Relaxed surfaces of BaTi2As2O (P4/mmm)

Miller indices refer to the conventional cell with roughly a = 4.1 Å, c = 7.4 Å. A slab's termination, or an adsorbate's site, needn't be the most stable one. Unless it was free, the lattice is the bulk crystal's, which may come from another functional.

A (001) slab (16 As, 8 Ba, 8 O and 16 Ti atoms), relaxed in r2SCAN:
48
Lattice="8.0891 0 0 0 8.0891 0 0 0 30.6002" pbc="T T F"
Ba 0 0 8.479
Ba 4.045 4.045 8.479
As 2.022 2.022 9.839
As 6.067 2.022 9.825
As 2.022 6.067 9.825
As 6.067 6.067 9.839
O 0 0 11.556
Ti 6.053 0.022 11.623
Ti 4.067 2.009 11.623
Ti 8.067 2.036 11.623
O 4.045 4.045 11.556
Ti 6.08 4.023 11.623
Ti 2.009 4.067 11.623
Ti 0.022 6.053 11.623
Ti 4.023 6.08 11.623
Ti 2.036 8.067 11.623
O 4.045 0 11.673
O 0 4.045 11.673
As 2.022 2.022 13.384
As 6.067 2.022 13.4
As 2.022 6.067 13.4
As 6.067 6.067 13.384
Ba 0 0 15.3
Ba 4.045 0 15.3
Ba 0 4.045 15.3
Ba 4.045 4.045 15.3
As 2.022 2.022 17.216
As 6.067 2.022 17.2
As 2.022 6.067 17.2
As 6.067 6.067 17.216
O 4.045 0 18.927
O 0 4.045 18.927
O 0 0 19.044
Ti 6.053 0.022 18.977
Ti 4.067 2.009 18.977
Ti 8.067 2.036 18.977
O 4.045 4.045 19.044
Ti 6.08 4.023 18.977
Ti 2.009 4.067 18.977
Ti 0.022 6.053 18.977
Ti 4.023 6.08 18.977
Ti 2.036 8.067 18.977
As 2.022 2.022 20.761
As 6.067 2.022 20.775
As 2.022 6.067 20.775
As 6.067 6.067 20.761
Ba 0 0 22.121
Ba 4.045 4.045 22.121

A (001) slab with Ba4 beyond the crystal's formula (32 As, 20 Ba, 16 O and 32 Ti atoms), relaxed in r2SCAN:
100
Lattice="11.4397 0 0 0 11.4397 0 0 0 30.6002" pbc="T T F"
Ba 2.86 2.667 8.399
Ba 8.58 2.667 8.399
Ba 0 5.72 8.423
Ba 5.72 5.72 8.423
Ba 2.86 8.773 8.399
Ba 8.58 8.773 8.399
As 0 2.811 9.771
As 5.72 2.811 9.771
As 2.86 5.72 9.754
As 8.58 5.72 9.754
As 0 8.629 9.771
As 5.72 8.629 9.771
As 2.86 0 9.868
As 8.58 0 9.868
O 0 5.72 11.413
O 5.72 5.72 11.413
O 2.86 2.861 11.467
O 8.58 2.861 11.467
O 2.86 8.579 11.467
O 8.58 8.579 11.467
O 0 0 11.647
O 5.72 0 11.647
Ti 1.409 1.433 11.612
Ti 4.311 1.433 11.612
Ti 7.129 1.433 11.612
Ti 10.031 1.433 11.612
Ti 1.415 4.273 11.591
Ti 4.305 4.273 11.591
Ti 7.135 4.273 11.591
Ti 10.025 4.273 11.591
Ti 1.415 7.167 11.591
Ti 4.305 7.167 11.591
Ti 7.135 7.167 11.591
Ti 10.025 7.167 11.591
Ti 1.409 10.007 11.612
Ti 4.311 10.007 11.612
Ti 7.129 10.007 11.612
Ti 10.031 10.007 11.612
As 2.86 5.72 13.34
As 8.58 5.72 13.34
As 2.86 0 13.376
As 8.58 0 13.376
As 0 2.892 13.376
As 5.72 2.892 13.376
As 0 8.548 13.376
As 5.72 8.548 13.376
Ba 0 0 15.3
Ba 5.72 0 15.3
Ba 2.86 2.868 15.3
Ba 8.58 2.868 15.3
Ba 0 5.72 15.3
Ba 5.72 5.72 15.3
Ba 2.86 8.572 15.3
Ba 8.58 8.572 15.3
As 2.86 0 17.224
As 8.58 0 17.224
As 0 2.892 17.224
As 5.72 2.892 17.224
As 0 8.548 17.224
As 5.72 8.548 17.224
As 2.86 5.72 17.26
As 8.58 5.72 17.26
O 0 0 18.953
O 5.72 0 18.953
Ti 1.409 1.433 18.988
Ti 4.311 1.433 18.988
Ti 7.129 1.433 18.988
Ti 10.031 1.433 18.988
Ti 1.415 4.273 19.009
Ti 4.305 4.273 19.009
Ti 7.135 4.273 19.009
Ti 10.025 4.273 19.009
Ti 1.415 7.167 19.009
Ti 4.305 7.167 19.009
Ti 7.135 7.167 19.009
Ti 10.025 7.167 19.009
Ti 1.409 10.007 18.988
Ti 4.311 10.007 18.988
Ti 7.129 10.007 18.988
Ti 10.031 10.007 18.988
O 2.86 2.861 19.134
O 8.58 2.861 19.134
O 2.86 8.579 19.134
O 8.58 8.579 19.134
O 0 5.72 19.187
O 5.72 5.72 19.187
As 2.86 0 20.733
As 8.58 0 20.733
As 0 2.811 20.829
As 5.72 2.811 20.829
As 2.86 5.72 20.846
As 8.58 5.72 20.846
As 0 8.629 20.829
As 5.72 8.629 20.829
Ba 2.86 2.667 22.201
Ba 8.58 2.667 22.201
Ba 0 5.72 22.177
Ba 5.72 5.72 22.177
Ba 2.86 8.773 22.201
Ba 8.58 8.773 22.201

A (001) slab with Ba6 beyond the crystal's formula (32 As, 22 Ba, 16 O and 32 Ti atoms, net moment 1 μB), relaxed in r2SCAN:
102
Lattice="8.0891 0 0 0 16.1782 0 0 0 30.6002" pbc="T T F"
Ba 0.005 4.048 8.402
Ba 4.039 4.046 8.357
Ba 4.043 8.283 8.398
Ba 8.079 12.141 8.358
Ba 4.054 15.98 8.387
Ba 0.008 8.117 8.462
Ba 8.081 16.149 8.453
As 2.049 1.992 9.74
As 6.041 6.093 9.737
As 6.039 1.999 9.756
As 2.051 6.093 9.76
As 2.027 10.191 9.809
As 6.066 10.183 9.825
As 2.022 14.087 9.823
As 6.06 14.081 9.821
O 0 4.045 11.328
O 8.085 0.006 11.405
O 4.045 4.045 11.373
O 0.004 8.085 11.411
O 4.047 8.099 11.424
O 4.043 16.17 11.423
Ti 2.02 0.009 11.601
Ti 0.015 2.024 11.581
Ti 4.026 2.018 11.584
Ti 2.027 4.023 11.568
Ti 6.062 4.061 11.569
Ti 4.062 6.07 11.588
Ti 8.075 6.065 11.585
Ti 2.027 8.118 11.601
Ti 6.069 8.081 11.604
Ti 0.017 10.114 11.632
Ti 4.029 10.132 11.612
O 0 12.135 11.605
Ti 2.027 12.121 11.64
Ti 6.061 12.153 11.645
Ti 4.059 14.14 11.616
Ti 8.072 14.157 11.634
Ti 6.062 16.152 11.599
O 4.044 12.135 11.701
As 2.017 2.041 13.348
As 6.071 2.044 13.328
As 2.019 6.046 13.327
As 6.072 6.048 13.344
As 2.019 10.068 13.396
As 6.075 10.061 13.379
As 2.013 14.207 13.38
As 6.071 14.204 13.4
Ba -0.001 0.011 15.347
Ba 4.043 0.011 15.309
Ba 0 4.052 15.292
Ba 4.043 4.056 15.286
Ba 0.002 8.078 15.314
Ba 4.045 8.082 15.308
Ba 0.002 12.123 15.292
Ba 4.045 12.123 15.253
As 2.026 2.065 17.204
As 6.059 2.073 17.222
As 2.031 14.104 17.22
As 6.063 14.108 17.2
As 2.026 6.087 17.274
As 6.062 6.086 17.256
As 2.028 10.093 17.252
As 6.063 10.09 17.272
O 0 -0.001 18.899
Ti 2.018 0.013 18.96
O 4.045 -0.002 18.996
Ti 0.015 2.002 18.988
Ti 4.028 2.019 18.969
Ti 2.017 4.016 18.999
Ti 6.065 4.053 18.997
Ti 4.058 6.069 19.015
Ti 8.072 6.063 19.012
Ti 2.017 8.11 19.032
Ti 6.072 8.073 19.031
Ti 0.019 10.116 19.017
Ti 4.029 10.11 19.019
Ti 2.024 12.125 18.999
Ti 6.071 12.16 19.001
Ti 4.061 14.154 18.966
Ti 8.075 14.172 18.984
Ti 6.072 16.159 18.955
O 4.041 4.049 19.189
O 8.087 4.034 19.176
O 0 8.089 19.227
O 0.002 12.142 19.178
O 4.049 12.128 19.195
O 4.045 8.089 19.272
As 2.018 1.943 20.791
As 6.067 1.951 20.775
As 1.994 6.041 20.84
As 6.094 10.134 20.845
As 2.022 14.225 20.777
As 6.074 14.231 20.779
As 6.093 6.041 20.863
As 1.996 10.141 20.861
Ba 4.037 4.017 22.138
Ba 4.053 12.163 22.148
Ba 0.001 3.851 22.202
Ba 0.005 8.088 22.243
Ba 4.039 8.086 22.198
Ba 8.08 12.332 22.213
Ba 4.055 16.17 22.242

A (001) slab with Ba4 beyond the crystal's formula (16 As, 12 Ba, 8 O and 16 Ti atoms), relaxed in r2SCAN:
52
Lattice="8.0891 0 0 0 8.0891 0 0 0 30.6002" pbc="T T F"
Ba 0 0 8.37
Ba 4.045 0 8.37
Ba 0 4.045 8.37
Ba 4.045 4.045 8.37
As 2.022 2.022 9.77
As 6.067 2.022 9.775
As 2.022 6.067 9.775
As 6.067 6.067 9.77
O 0 0 11.399
O 4.045 0 11.399
O 0 4.045 11.399
O 4.045 4.045 11.399
Ti 6.067 0.017 11.592
Ti 4.062 2.022 11.592
Ti 8.072 2.022 11.592
Ti 6.067 4.027 11.592
Ti 2.022 4.062 11.592
Ti 0.017 6.067 11.592
Ti 4.027 6.067 11.592
Ti 2.022 8.072 11.592
As 2.022 2.022 13.341
As 6.067 6.067 13.341
As 6.067 2.022 13.362
As 2.022 6.067 13.362
Ba 0 0 15.3
Ba 4.045 0 15.3
Ba 0 4.045 15.3
Ba 4.045 4.045 15.3
As 6.067 2.022 17.238
As 2.022 6.067 17.238
As 2.022 2.022 17.259
As 6.067 6.067 17.259
Ti 6.067 0.017 19.009
Ti 4.062 2.022 19.009
Ti 8.072 2.022 19.009
Ti 6.067 4.027 19.009
Ti 2.022 4.062 19.009
Ti 0.017 6.067 19.009
Ti 4.027 6.067 19.009
Ti 2.022 8.072 19.009
O 0 0 19.202
O 4.045 0 19.202
O 0 4.045 19.202
O 4.045 4.045 19.202
As 2.022 2.022 20.83
As 6.067 2.022 20.825
As 2.022 6.067 20.825
As 6.067 6.067 20.83
Ba 0 0 22.23
Ba 4.045 0 22.23
Ba 0 4.045 22.23
Ba 4.045 4.045 22.23

A (001) slab with Ba2 beyond the crystal's formula (32 As, 18 Ba, 16 O and 32 Ti atoms, net moment 1.6 μB), relaxed in r2SCAN:
98
Lattice="11.4397 0 0 0 11.4397 0 0 0 30.6002" pbc="T T F"
Ba 0.301 0.008 8.416
Ba 8.468 2.794 8.42
Ba 0.144 5.713 8.398
Ba 5.528 5.717 8.42
Ba 8.466 8.647 8.429
As 8.626 0.002 9.789
As 0.021 2.852 9.779
As 5.663 2.851 9.801
As 8.565 5.721 9.768
As 0.02 8.589 9.768
As 5.661 8.589 9.8
As 2.942 0.002 9.864
As 2.85 5.718 9.873
O 0.018 0 11.513
O 8.579 2.859 11.475
O 5.717 5.72 11.544
O 11.434 5.72 11.477
O 8.577 8.582 11.47
O 5.727 0.001 11.641
Ti 1.445 1.445 11.616
Ti 4.303 1.436 11.575
Ti 7.119 1.447 11.584
Ti 10.035 1.437 11.613
Ti 1.422 4.266 11.617
Ti 4.295 4.26 11.625
Ti 7.122 4.269 11.619
Ti 10.023 4.271 11.601
Ti 1.417 7.175 11.613
Ti 4.291 7.18 11.623
Ti 7.12 7.172 11.617
Ti 10.021 7.169 11.603
Ti 1.447 9.998 11.612
Ti 4.304 10.003 11.575
Ti 7.119 9.997 11.583
Ti 10.034 10 11.611
O 2.862 2.858 11.669
O 2.86 8.583 11.663
As 8.6 -0.001 13.349
As 2.859 -0.001 13.387
As 5.743 2.864 13.392
As 11.417 2.863 13.384
As 2.841 5.722 13.38
As 8.594 5.722 13.355
As 5.74 8.578 13.389
As 11.416 8.576 13.379
Ba 11.433 0.001 15.344
Ba 2.859 2.859 15.299
Ba 8.581 2.859 15.299
Ba 5.726 5.721 15.298
Ba 11.434 5.719 15.302
Ba 2.861 8.58 15.301
Ba 8.578 8.581 15.301
Ba 5.727 11.439 15.257
As 2.861 0.001 17.213
As 5.743 2.863 17.221
As 11.419 2.862 17.211
As 2.879 5.718 17.22
As 8.566 5.718 17.246
As 5.742 8.576 17.216
As 11.416 8.576 17.208
As 8.559 0.001 17.251
O 2.86 2.857 18.937
O 2.858 8.582 18.931
O 11.433 -0.001 18.959
Ti 1.416 1.437 19.025
Ti 4.273 1.442 18.989
Ti 7.125 1.44 18.989
Ti 10.041 1.443 19.017
Ti 1.429 4.259 18.977
Ti 4.302 4.265 18.987
Ti 7.139 4.271 18.998
Ti 10.039 4.268 18.983
Ti 1.424 7.18 18.975
Ti 4.298 7.174 18.983
Ti 7.137 7.169 18.999
Ti 10.038 7.171 18.981
Ti 1.417 10.004 19.025
Ti 4.274 9.994 18.984
Ti 7.125 10.003 18.988
Ti 10.04 9.993 19.016
O 5.702 0 19.087
O 8.582 2.858 19.13
O 0.003 5.719 19.057
O 5.725 5.719 19.124
O 8.581 8.581 19.125
As 2.87 5.721 20.727
As 2.777 11.438 20.736
As 0.058 2.851 20.8
As 5.7 2.851 20.832
As 8.594 5.719 20.833
As 0.057 8.589 20.799
As 5.699 8.588 20.821
As 8.533 11.438 20.811
Ba 8.694 2.792 22.171
Ba 0.192 5.722 22.18
Ba 5.576 5.726 22.202
Ba 8.692 8.646 22.18
Ba 5.419 11.432 22.185

A (001) slab with BaTi2O beyond the crystal's formula (30 As, 16 Ba, 16 O and 32 Ti atoms, net moment 0.9 μB), relaxed in r2SCAN:
94
Lattice="11.4397 0 0 0 11.4397 0 0 0 30.6002" pbc="T T F"
Ba 5.87 0.001 8.431
Ba 11.289 -0.001 8.431
Ba 2.86 3.01 8.431
Ba 2.859 8.429 8.431
As 2.86 0 9.727
As 8.58 0 9.848
As 5.785 2.925 9.793
As 11.375 2.925 9.792
As 2.86 5.72 9.848
As 5.785 8.515 9.792
As 11.375 8.515 9.793
O 0.004 0 11.478
O 5.716 0 11.478
O 2.86 2.856 11.478
O 2.86 8.584 11.478
Ti 7.153 1.437 11.6
Ti 10.007 1.438 11.6
Ti 1.406 1.454 11.577
Ti 4.314 1.454 11.577
O 8.58 2.9 11.597
Ti 1.422 4.293 11.6
Ti 4.297 4.293 11.6
O 5.76 5.72 11.597
O 11.4 5.72 11.597
Ti 1.423 7.146 11.6
Ti 4.297 7.147 11.6
O 8.58 8.54 11.597
Ti 1.406 9.985 11.577
Ti 4.314 9.986 11.577
Ti 7.153 10.002 11.6
Ti 10.006 10.003 11.6
Ti 7.062 4.202 11.699
Ti 10.097 4.203 11.701
Ti 7.063 7.237 11.701
Ti 10.097 7.237 11.699
As 2.86 0 13.343
As 8.58 5.72 13.323
As 8.58 0 13.373
As 0.01 2.85 13.401
As 5.71 2.85 13.401
As 2.86 5.72 13.373
As 0.01 8.589 13.401
As 5.709 8.59 13.401
Ba 0.009 0 15.3
Ba 5.71 0 15.3
Ba 2.86 2.85 15.3
Ba 8.58 2.851 15.3
Ba 0.009 5.72 15.3
Ba 5.711 5.72 15.3
Ba 2.86 8.589 15.3
Ba 8.58 8.589 15.3
As 8.58 0 17.228
As 0.01 2.85 17.199
As 5.71 2.85 17.2
As 2.86 5.72 17.228
As 0.01 8.589 17.2
As 5.709 8.59 17.199
As 2.86 0 17.257
As 8.58 5.72 17.277
Ti 7.062 4.202 18.901
Ti 10.097 4.203 18.899
Ti 7.063 7.237 18.899
Ti 10.097 7.237 18.901
Ti 7.153 1.437 19.001
Ti 10.007 1.438 19.001
Ti 1.406 1.454 19.023
Ti 4.314 1.454 19.023
O 8.58 2.9 19.003
Ti 1.422 4.293 19.001
Ti 4.297 4.293 19.001
O 5.76 5.72 19.003
O 11.4 5.72 19.003
Ti 1.423 7.146 19.001
Ti 4.297 7.147 19.001
O 8.58 8.54 19.003
Ti 1.406 9.985 19.023
Ti 4.314 9.986 19.023
Ti 7.153 10.002 19.001
Ti 10.006 10.003 19.001
O 0.004 0 19.122
O 5.716 0 19.122
O 2.86 2.856 19.122
O 2.86 8.584 19.122
As 8.58 0 20.752
As 5.785 2.925 20.808
As 11.375 2.925 20.808
As 2.86 5.72 20.752
As 5.785 8.515 20.808
As 11.375 8.515 20.808
As 2.86 0 20.873
Ba 5.87 0.001 22.17
Ba 11.289 -0.001 22.17
Ba 2.86 3.01 22.17
Ba 2.859 8.429 22.17
